Relaxed structures from a DFT study of Si on In's site at the intrinsic stacking fault on (111) in InSb (F-43m)

They can include metastable forms, forms that only their symmetry keeps from distorting, and reference structures, such as a clean host or a free molecule. Many lattices were held, and may come from another functional. Learned potentials proposed many of the starting structures, and made any amorphous part.

A periodic cell with the fault and a point defect at one site (59 In, 60 Sb and 1 Si atoms, charge +1), relaxed in r2SCAN:
120
Lattice="13.928 -8.0413 0 0 16.0826 0 0 0 18.9736" pbc="T T T"
In 6.965 -4.022 0.009
In 11.604 -4.021 0.01
In 13.927 0.003 0.009
In 11.609 4.021 0.01
In 9.286 8.044 0.01
In 2.32 12.061 0.011
Sb 0.008 0.005 2.809
Sb 4.642 -0.007 2.815
Sb 9.276 0.005 2.809
Sb 2.315 4.024 2.815
Sb 6.969 4.024 2.815
Sb 4.642 8.032 2.809
Sb 6.965 -4.015 2.851
Sb 11.61 -4.025 2.852
Sb 11.601 4.016 2.852
Sb 0.005 8.04 2.851
Sb 9.278 8.04 2.852
Sb 2.319 12.068 2.852
In 4.642 2.681 3.709
In 9.285 -5.36 3.791
In 2.319 -1.326 3.784
In 6.965 -1.326 3.785
In 11.598 -1.335 3.765
In 0.011 2.672 3.784
In 9.274 2.672 3.784
In 2.334 6.696 3.785
In 6.95 6.696 3.784
In 11.615 6.706 3.765
In -0.001 10.722 3.791
In 4.642 10.712 3.765
Sb 9.284 -5.361 6.637
Sb 2.321 -1.323 6.639
Sb 6.962 -1.323 6.639
Sb 11.598 -1.335 6.612
Sb 0.014 2.672 6.639
Sb 4.641 2.68 6.555
Sb 9.268 2.672 6.639
Sb 2.335 6.692 6.639
Sb 6.948 6.691 6.639
Sb 11.614 6.706 6.612
Sb -0.001 10.721 6.637
Sb 4.642 10.713 6.612
In 13.922 -2.678 7.549
In 9.29 5.364 7.548
In 4.642 13.396 7.549
In 11.611 -6.702 7.574
In 9.284 -2.675 7.575
In 11.6 1.339 7.575
In 2.363 1.365 7.581
In 6.92 1.365 7.581
In 4.641 5.311 7.581
In 2.325 9.378 7.575
In 6.959 9.377 7.575
In 0.001 13.407 7.574
Sb 11.653 -6.684 10.43
Sb 13.899 -2.664 10.406
Sb 9.247 -2.649 10.43
Sb 11.559 1.357 10.431
Sb 9.313 5.377 10.405
Sb 2.329 9.333 10.431
Sb 6.954 9.333 10.431
Sb 0.037 13.435 10.43
Sb 4.642 13.37 10.406
Sb 2.48 1.432 10.486
Sb 6.803 1.433 10.486
Sb 4.642 5.176 10.486
In 9.284 -5.362 11.371
In 2.38 -1.326 11.4
In 6.904 -1.326 11.399
In 11.581 -1.327 11.389
In 0.042 2.724 11.399
Si 4.641 2.68 11.364
In 9.241 2.724 11.399
In 13.926 2.681 11.371
In 2.303 6.642 11.399
In 6.98 6.642 11.399
In 11.629 6.715 11.389
In 4.641 10.694 11.389
Sb 4.642 2.681 14.031
Sb 9.285 -5.36 14.226
Sb 13.915 -5.352 14.242
Sb 6.962 -1.356 14.242
Sb 11.605 -1.338 14.239
Sb 9.297 2.69 14.242
Sb 2.307 6.708 14.242
Sb 6.978 6.708 14.242
Sb 11.608 6.703 14.239
Sb 0 10.722 14.226
Sb 4.643 10.721 14.239
Sb 2.322 14.728 14.243
In 2.32 1.34 15.116
In 6.966 1.339 15.115
In 4.642 5.364 15.115
In 9.295 -2.687 15.189
In 13.92 -2.676 15.198
In 11.618 1.338 15.189
In 9.293 5.366 15.198
In 13.919 5.353 15.189
In 2.319 9.394 15.189
In 6.967 9.393 15.189
In 11.595 9.379 15.189
In 4.642 13.394 15.198
Sb 11.605 -6.698 18.03
Sb 9.282 -2.683 18.029
Sb 13.919 -2.675 18.034
Sb 11.607 1.344 18.029
Sb 2.345 1.355 17.969
Sb 6.939 1.355 17.969
Sb 4.642 5.333 17.969
Sb 9.294 5.366 18.034
Sb 2.317 9.381 18.03
Sb 6.966 9.38 18.03
Sb 0.002 13.4 18.03
Sb 4.642 13.392 18.034
In 0.019 0.012 18.934
In 4.642 -0.003 18.947
In 9.266 0.011 18.934
In 2.318 4.023 18.947
In 6.967 4.023 18.947
In 4.642 8.02 18.934

A periodic cell with the fault and a point defect at one site (59 In, 60 Sb and 1 Si atoms, charge +1), relaxed in r2SCAN:
120
Lattice="13.928 -8.0413 0 0 16.0826 0 0 0 18.9736" pbc="T T T"
In 11.626 -4.031 0.024
In 6.944 4.01 0.023
In 2.321 12.084 0.023
Sb 6.972 -4.027 2.826
Sb 4.656 -0.006 2.817
Sb 9.296 -0.004 2.826
Sb 13.926 0.011 2.826
Sb 2.322 4.036 2.817
Sb 11.598 4.014 2.826
Sb 9.274 8.038 2.826
Sb 13.915 8.035 2.817
Sb 4.644 8.053 2.826
Sb 11.638 -4.039 2.878
Sb 6.934 4.004 2.877
Sb 2.321 12.098 2.878
In 2.322 -1.281 3.788
In 6.979 -1.348 3.759
In 11.618 -1.342 3.779
In 0.052 2.652 3.789
In 4.594 2.652 3.789
In 9.278 2.672 3.779
In 13.925 2.692 3.78
In 2.322 6.718 3.759
In 6.953 6.7 3.78
In 11.592 6.693 3.758
In 4.646 10.733 3.779
In 9.293 10.714 3.78
Sb 9.326 -5.38 6.625
Sb 6.986 -1.355 6.602
Sb 11.643 -1.367 6.625
Sb 9.242 2.661 6.625
Sb 2.32 6.728 6.602
Sb 6.925 6.673 6.625
Sb 11.581 6.687 6.601
Sb 0.003 10.768 6.625
Sb 4.638 10.767 6.625
Sb 2.32 -1.157 6.682
Sb 0.158 2.588 6.683
Sb 4.484 2.589 6.683
In 9.308 -2.693 7.574
In 4.656 -2.624 7.593
Si 2.322 1.34 7.564
In 6.921 1.299 7.594
In 11.606 1.341 7.573
In 0.055 5.345 7.593
In 4.585 5.345 7.593
In 9.262 5.347 7.574
In 13.913 5.418 7.593
In 11.648 9.341 7.593
In 2.321 9.408 7.574
In 6.964 9.381 7.573
Sb 2.32 1.34 10.233
Sb 4.657 -2.687 10.435
Sb 9.282 -2.68 10.424
Sb 6.975 1.33 10.436
Sb 11.606 1.34 10.427
Sb 0.002 5.377 10.436
Sb 4.639 5.377 10.436
Sb 9.285 5.362 10.425
Sb 13.911 5.355 10.435
Sb 2.32 9.379 10.424
Sb 6.963 9.382 10.427
Sb 11.593 9.371 10.435
In 13.922 -5.358 11.316
In 4.645 2.682 11.316
In 2.32 14.737 11.316
In 9.275 -5.353 11.384
In 6.97 -1.345 11.403
In 11.593 -1.338 11.385
In 9.293 2.688 11.385
In 2.32 6.71 11.403
In 6.974 6.705 11.385
In 11.597 6.696 11.403
In 0.001 10.71 11.384
In 4.638 10.709 11.384
Sb 9.287 -5.361 14.235
Sb 2.321 -1.316 14.182
Sb 11.609 -1.341 14.235
Sb 0.02 2.669 14.183
Sb 4.622 2.669 14.183
Sb 9.282 2.68 14.235
Sb 6.962 6.699 14.235
Sb 0 10.724 14.235
Sb 4.642 10.725 14.235
Sb 6.973 -1.346 14.252
Sb 2.321 6.713 14.252
Sb 11.597 6.696 14.252
In 11.619 -6.694 15.16
In 4.631 -2.672 15.16
In 9.299 -2.687 15.197
In 2.322 1.341 15.179
In 6.951 1.346 15.16
In 11.606 1.342 15.178
In 0.001 5.347 15.161
In 4.641 5.348 15.16
In 9.274 5.355 15.197
In 2.322 9.397 15.197
In 6.964 9.381 15.178
In 0.012 13.41 15.16
Sb 11.608 -6.696 18.01
Sb 9.301 -2.689 18.041
Sb 13.924 -2.684 18.01
Sb 2.321 1.34 18.017
Sb 6.962 1.345 18.01
Sb 11.606 1.34 18.018
Sb 4.645 5.357 18.01
Sb 9.269 5.352 18.042
Sb 2.321 9.4 18.042
Sb 6.963 9.382 18.018
Sb 0.004 13.401 18.01
Sb 4.637 13.402 18.01
In 4.646 -0.002 18.944
In 2.321 4.025 18.944
In 13.924 8.039 18.943
In 6.964 -4.019 18.956
In 9.285 0 18.955
In 11.606 4.022 18.955
In 0.001 8.042 18.956
In 4.642 8.041 18.955
In 9.285 8.041 18.955

A periodic cell with the fault and a point defect at one site (59 In, 60 Sb and 1 Si atoms, charge +1), relaxed in r2SCAN:
120
Lattice="13.928 -8.0413 0 0 16.0826 0 0 0 18.9736" pbc="T T T"
In 11.596 -4.015 0.006
In 9.294 -0.004 0.006
In 13.925 0.012 0.005
In 6.973 4.027 0.006
In 11.597 4.014 0.005
In 9.274 8.037 0.005
In 4.643 8.052 0.006
In 2.32 12.052 0.006
In 6.972 12.054 0.005
Sb 11.598 -4.016 2.84
Sb 0.023 0.014 2.78
Sb 4.617 0.014 2.781
Sb 9.282 0.002 2.843
Sb 13.925 -0.002 2.843
Sb 2.32 3.993 2.781
Sb 6.97 4.025 2.84
Sb 11.608 4.022 2.843
Sb 4.642 8.039 2.843
Sb 9.286 8.044 2.843
Sb 2.32 12.054 2.84
Sb 6.959 12.062 2.843
In 9.282 -5.36 3.791
In 13.924 -5.359 3.756
In 6.941 -1.328 3.757
In 11.604 -1.339 3.791
In 4.644 2.683 3.755
In 9.286 2.681 3.791
In 13.926 2.679 3.791
In 2.319 6.677 3.757
In 6.964 6.703 3.791
In 11.626 6.714 3.756
In 4.641 10.72 3.791
In 2.32 14.74 3.756
Sb 13.921 -5.358 6.599
Sb 6.949 -1.333 6.612
Sb 11.609 -1.341 6.635
Sb 4.646 2.683 6.599
Sb 9.28 2.678 6.634
Sb 13.925 2.684 6.635
Sb 2.319 6.686 6.611
Sb 6.958 6.7 6.634
Sb 11.619 6.709 6.611
Sb 4.642 10.726 6.635
Sb 9.286 10.719 6.634
Sb 2.319 14.737 6.599
In 2.32 1.341 7.504
In 11.616 -6.698 7.58
In 4.633 -2.671 7.58
In 9.276 -2.675 7.558
In 6.951 1.343 7.579
In 11.605 1.341 7.58
In 0.002 5.35 7.58
In 4.637 5.35 7.579
In 9.293 5.366 7.558
In 2.321 9.372 7.558
In 6.963 9.381 7.58
In 0.006 13.41 7.58
Sb 11.62 -6.693 10.446
Sb 4.625 -2.671 10.447
Sb 9.28 -2.679 10.417
Sb 13.926 -2.698 10.447
Sb 2.32 1.341 10.36
Sb 6.947 1.349 10.446
Sb 11.606 1.34 10.437
Sb 4.641 5.344 10.446
Sb 9.287 5.363 10.416
Sb 2.319 9.377 10.417
Sb 6.962 9.382 10.437
Sb 0.014 13.412 10.446
In 9.287 -5.356 11.376
In 2.319 -1.29 11.389
In 6.961 -1.339 11.367
In 11.601 -1.346 11.376
In 0.041 2.655 11.388
In 4.597 2.656 11.387
In 9.281 2.685 11.375
In 2.32 6.7 11.367
In 6.965 6.696 11.375
In 11.604 6.701 11.366
In 0.004 10.723 11.376
In 4.633 10.721 11.376
Sb 9.326 -5.375 14.233
Sb 6.985 -1.353 14.222
Sb 11.639 -1.37 14.233
Sb 9.242 2.667 14.232
Sb 2.32 6.727 14.222
Sb 6.929 6.671 14.232
Sb 11.583 6.688 14.222
Sb 0.008 10.766 14.233
Sb 4.632 10.766 14.233
Sb 2.32 -1.156 14.295
Sb 0.156 2.588 14.293
Sb 4.486 2.589 14.292
In 9.307 -2.692 15.188
In 4.653 -2.627 15.2
Si 2.321 1.343 15.174
In 6.924 1.304 15.2
In 11.606 1.341 15.173
In 0.05 5.344 15.199
In 4.59 5.344 15.199
In 9.263 5.349 15.187
In 13.916 5.414 15.199
In 11.645 9.346 15.199
In 2.321 9.407 15.188
In 6.963 9.381 15.173
Sb 2.323 1.342 17.824
Sb 11.593 -6.694 18.03
Sb 9.281 -2.679 18.026
Sb 13.913 -2.672 18.03
Sb 6.976 1.348 18.031
Sb 11.605 1.341 18.018
Sb 4.654 5.368 18.03
Sb 9.287 5.363 18.026
Sb 2.32 9.379 18.026
Sb 6.963 9.381 18.017
Sb -0.001 13.388 18.03
Sb 4.642 13.387 18.031
In 4.647 -0.003 18.904
In 2.32 4.028 18.904
In 13.924 8.04 18.903

A periodic cell with the fault and a point defect at one site (59 In, 60 Sb and 1 Si atoms, charge +1), relaxed in r2SCAN:
120
Lattice="13.928 -8.0413 0 0 16.0826 0 0 0 18.9736" pbc="T T T"
In 4.642 0.058 0.007
In 2.371 3.991 0.007
In 6.914 3.992 0.007
Sb 6.96 -3.978 2.833
Sb 11.647 -4.038 2.834
Sb 9.306 -0.013 2.82
Sb 11.566 4.003 2.833
Sb 0.035 8.017 2.833
Sb 9.25 8.015 2.833
Sb 13.906 8.029 2.821
Sb 4.642 8.066 2.821
Sb 2.326 12.106 2.833
Sb 4.643 0.181 2.898
Sb 2.478 3.93 2.898
Sb 6.808 3.931 2.898
In 9.286 -5.361 3.779
In 11.63 -1.353 3.779
In 2.312 -1.287 3.799
In 6.975 -1.289 3.799
In 0.041 2.646 3.799
In 9.246 2.645 3.799
Si 4.644 2.681 3.781
In 2.371 6.685 3.799
In 6.914 6.685 3.799
In 11.583 6.688 3.779
In 0.001 10.723 3.779
In 4.643 10.749 3.779
Sb 4.642 2.681 6.432
Sb 9.284 -5.361 6.623
Sb 13.914 -5.357 6.63
Sb 6.967 -1.354 6.63
Sb 11.608 -1.341 6.618
Sb 9.299 2.685 6.63
Sb 2.31 6.711 6.63
Sb 6.974 6.711 6.63
Sb 11.606 6.701 6.619
Sb 0 10.721 6.623
Sb 4.642 10.723 6.618
Sb 2.317 14.729 6.63
In 2.316 1.338 7.513
In 6.969 1.337 7.513
In 4.642 5.367 7.513
In 9.299 -2.684 7.583
In 13.922 -2.677 7.58
In 11.617 1.331 7.584
In 9.292 5.365 7.58
In 13.914 5.356 7.584
In 2.325 9.396 7.584
In 6.961 9.396 7.584
In 11.595 9.373 7.584
In 4.642 13.395 7.58
Sb 9.287 -2.678 10.434
Sb 13.926 -2.68 10.427
Sb 11.605 1.336 10.434
Sb 2.341 1.352 10.379
Sb 6.942 1.352 10.379
Sb 4.642 5.337 10.38
Sb 9.285 5.361 10.428
Sb 13.924 5.365 10.434
Sb 2.324 9.383 10.435
Sb 6.959 9.383 10.435
Sb 11.608 9.377 10.434
Sb 4.642 13.401 10.428
In 9.285 -5.362 11.38
In 2.324 -1.327 11.358
In 6.96 -1.327 11.358
In 11.609 -1.344 11.394
In 0.012 2.677 11.358
In 4.641 2.68 11.381
In 9.271 2.675 11.358
In 2.33 6.692 11.358
In 6.952 6.692 11.358
In 11.6 6.698 11.394
In -0.001 10.723 11.38
In 4.641 10.726 11.395
Sb 9.285 -5.36 14.232
Sb 2.317 -1.337 14.219
Sb 6.969 -1.337 14.219
Sb 0 2.675 14.219
Sb 4.643 2.681 14.231
Sb 9.285 2.676 14.219
Sb 2.326 6.704 14.219
Sb 6.959 6.704 14.219
Sb 0 10.722 14.232
Sb 11.627 -1.351 14.251
Sb 11.587 6.69 14.251
Sb 4.644 10.746 14.251
In 9.292 -2.679 15.171
In 4.643 -2.649 15.197
In 2.32 1.34 15.161
In 6.968 1.338 15.161
In 11.609 1.337 15.171
In 0.027 5.346 15.197
In 9.259 5.346 15.197
In 4.643 5.365 15.161
In 13.924 5.362 15.171
In 2.326 9.386 15.171
In 6.962 9.385 15.171
In 11.605 9.378 15.171
Sb 9.294 -2.685 18.017
Sb 2.308 1.333 18.01
Sb 6.976 1.333 18.01
Sb 11.616 1.335 18.017
Sb 4.642 5.375 18.01
Sb 13.919 5.355 18.017
Sb 2.321 9.392 18.017
Sb 6.964 9.392 18.017
Sb 11.597 9.377 18.017
Sb 4.642 -2.642 18.058
Sb 0.033 5.342 18.058
Sb 9.252 5.342 18.058
In 6.966 -4.009 18.964
In 11.615 -4.027 18.965
In 9.298 -0.007 18.953
In 11.598 4.014 18.965
In 0.011 8.037 18.964
In 9.275 8.037 18.965
In 13.914 8.034 18.954
In 4.643 8.056 18.953
In 2.32 12.073 18.965

A periodic cell with the fault and a point defect at one site (59 In, 60 Sb and 1 Si atoms, charge +1), relaxed in r2SCAN:
120
Lattice="13.928 -8.0413 0 0 16.0826 0 0 0 18.9736" pbc="T T T"
In 11.655 -4.037 0.014
In 4.603 -0.035 0.015
In 2.271 4.004 0.015
In 11.595 4.072 0.015
In 9.323 8.007 0.015
In 2.331 12.113 0.014
Sb -0.001 0 2.638
Sb 6.961 -4.02 2.834
Sb 11.594 -4.012 2.843
Sb 4.654 0.006 2.843
Sb 9.284 0 2.829
Sb 13.927 -0.002 2.835
Sb 2.331 4.029 2.843
Sb 6.964 4.022 2.835
Sb 11.603 4.007 2.843
Sb 4.641 8.041 2.829
Sb 9.271 8.047 2.843
Sb 2.322 12.048 2.843
In 2.324 -1.342 3.719
In -0.001 2.685 3.719
In 11.601 6.699 3.719
In 9.276 -5.356 3.788
In 6.975 -1.345 3.79
In 11.603 -1.327 3.79
In 4.65 2.685 3.788
In 9.274 2.672 3.79
In 2.322 6.714 3.79
In 6.95 6.697 3.79
In -0.001 10.713 3.788
In 4.652 10.713 3.79
Sb 9.281 -5.359 6.625
Sb 2.297 -1.327 6.573
Sb 6.965 -1.337 6.63
Sb 11.602 -1.34 6.63
Sb -0.001 2.654 6.573
Sb 4.645 2.682 6.625
Sb 9.286 2.677 6.63
Sb 2.324 6.701 6.63
Sb 6.961 6.704 6.63
Sb 11.629 6.715 6.573
Sb -0.001 10.719 6.625
Sb 4.64 10.718 6.63
In 4.625 -2.671 7.541
In -0.001 5.342 7.541
In 9.301 5.371 7.541
In 11.606 -6.701 7.556
In 9.283 -2.684 7.584
In 2.321 1.341 7.555
In 6.961 1.343 7.584
In 11.61 1.341 7.585
In 4.643 5.358 7.584
In 2.317 9.383 7.584
In 6.966 9.385 7.584
In -0.001 13.402 7.556
Sb 11.609 -6.703 10.412
Sb 4.636 -2.678 10.403
Sb 9.285 -2.69 10.44
Sb 13.926 -2.686 10.404
Sb 2.317 1.338 10.411
Sb 6.954 1.344 10.44
Sb 11.613 1.346 10.44
Sb 4.64 5.351 10.44
Sb 9.289 5.364 10.404
Sb 13.927 5.365 10.412
Sb 2.312 9.387 10.44
Sb 6.971 9.386 10.44
In 13.926 -5.363 11.357
In 2.318 -1.34 11.357
In 6.958 -1.343 11.368
In 11.609 -1.342 11.368
In 4.623 2.67 11.402
In 9.283 2.684 11.368
In 13.926 2.7 11.402
In 2.315 6.699 11.368
In 6.965 6.698 11.368
In 11.606 6.701 11.357
In 4.641 10.726 11.368
In 9.301 10.711 11.403
Sb 2.334 -1.348 14.218
Sb 6.972 -1.349 14.226
Sb 11.609 -1.328 14.227
Sb -0.001 2.696 14.218
Sb 9.273 2.677 14.227
Sb 2.318 6.713 14.227
Sb 6.954 6.693 14.227
Sb 11.593 6.693 14.218
Sb 4.654 10.719 14.227
Sb 9.319 -5.38 14.273
Sb 4.608 2.661 14.273
Sb -0.001 10.761 14.273
In 11.658 -6.731 15.191
In 4.655 -2.688 15.168
In 9.298 -2.683 15.176
In 2.27 1.311 15.191
In 6.954 1.331 15.176
In 11.603 1.354 15.176
In 0 5.377 15.168
In 4.629 5.358 15.176
In 9.271 5.353 15.168
In 2.325 9.395 15.176
In 6.973 9.372 15.176
In 0 13.462 15.191
Sb 4.662 -2.693 18.011
Sb 9.319 -2.706 18.021
Sb 6.923 1.323 18.021
Sb 11.611 1.384 18.021
Sb 4.606 5.335 18.021
Sb 9.263 5.349 18.011
Sb -0.001 5.385 18.011
Sb 2.315 9.425 18.021
Sb 7.003 9.365 18.021
Sb 11.762 -6.792 18.085
Sb 2.164 1.25 18.085
Sb 13.926 5.541 18.084
In 6.986 -4.033 18.97
Si 0 -0.001 18.965
In 9.285 0 18.963
In 6.94 4.007 18.97
In 4.642 8.042 18.963
In -0.001 8.068 18.97
